Relaxed crystal structures

LiCuSiS3 (Cc), relaxed in r2SCAN+rVV10:
{"group": "Cc", "cell": {"a": 6.382, "b": 11.353, "c": 6.323, "beta": 109.25}, "sites": [["Cu", "4a", 0.0007, 0.0926, 0.0024], ["Li", "4a", 0.0062, 0.2485, 0.5068], ["Si", "4a", 0.0257, 0.4189, 0.026], ["S", "4a", 0.3711, 0.426, 0.1213], ["S", "4a", 0.3847, 0.0705, 0.1533], ["S", "4a", 0.396, 0.234, 0.6149]]}

LiCu2TaS4 (P-42m), relaxed in r2SCAN+rVV10:
{"group": "P-42m", "cell": {"a": 5.453, "c": 5.954}, "sites": [["Ta", "1a", 0, 0, 0], ["Cu", "2e", 0.5, 0, 0], ["Li", "1c", 0, 0, 0.5], ["S", "4n", 0.2436, 0.2436, 0.222]]}

Cu2Si2S5 (Cmc21), relaxed in r2SCAN+rVV10:
{"group": "Cmc2_1", "cell": {"a": 17.568, "b": 6.425, "c": 5.954}, "sites": [["Cu", "8b", 0.1964, 0.3349, 0], ["Si", "8b", 0.0984, 0.8412, -0.0215], ["S", "4a", 0, 0.3272, 0.3691], ["S", "8b", 0.0977, 0.8458, 0.3473], ["S", "8b", 0.1946, 0.3276, 0.3782]]}

LiCu2B3S6 (I-42d), relaxed in r2SCAN+rVV10:
{"group": "I-42d", "cell": {"a": 5.044, "c": 26.586}, "sites": [["Li", "4a", 0, 0, 0], ["Cu", "8c", 0, 0, 0.333], ["B", "4b", 0, 0, 0.5], ["B", "8c", 0, 0, 0.1667], ["S", "8d", 0.8044, 0.25, 0.125], ["S", "16e", 0.2519, 0.3071, 0.0418]]}

LiCuSiS3 (Cc), relaxed in r2SCAN+rVV10:
{"group": "Cc", "cell": {"a": 6.352, "b": 11.38, "c": 6.187, "beta": 104.3}, "sites": [["Li", "4a", 0, 0.0907, 0], ["Cu", "4a", 0.0057, 0.2558, 0.4961], ["Si", "4a", 0.0264, 0.4155, 0.0219], ["S", "4a", 0.3632, 0.4112, 0.1069], ["S", "4a", 0.4025, 0.0751, 0.1534], ["S", "4a", 0.375, 0.2311, 0.6205]]}

LiCuSiS3 (P21), relaxed in r2SCAN+rVV10:
{"group": "P2_1", "cell": {"a": 6.5, "b": 6.011, "c": 6.468, "beta": 120.37}, "sites": [["Cu", "2a", -0.0022, 0.003, 0.3181], ["Li", "2a", 0.6777, 0.9886, 0.6662], ["Si", "2a", 0.3302, -0.0262, -0.0068], ["S", "2a", 0.3445, 0.3452, -0.0134], ["S", "2a", 0.9678, 0.3771, 0.3289], ["S", "2a", 0.6764, 0.3854, 0.6991]]}

LiCuSiS3 (P42/mnm), relaxed in r2SCAN+rVV10:
{"group": "P4_2/mnm", "cell": {"a": 5.559, "c": 15.613}, "sites": [["Li", "4d", 0, 0.5, 0.25], ["Cu", "4e", 0, 0, 0.2834], ["Si", "4e", 0, 0, 0.0875], ["S", "4g", 0.2088, 0.7912, 0], ["S", "8j", 0.2137, 0.2137, 0.1727]]}

LiCuSiS3 (Cc), relaxed in r2SCAN+rVV10:
{"group": "Cc", "cell": {"a": 11.15, "b": 6.497, "c": 6.019, "beta": 90.07}, "sites": [["Cu", "4a", 0.162, 0.8389, 0.01], ["Li", "4a", 0.8369, 0.8415, -0.0024], ["Si", "4a", 0.0019, 0.3331, -0.0191], ["S", "4a", 0.0107, 0.3517, 0.3518], ["S", "4a", 0.1556, 0.8281, 0.3854], ["S", "4a", 0.8404, 0.8039, 0.3924]]}
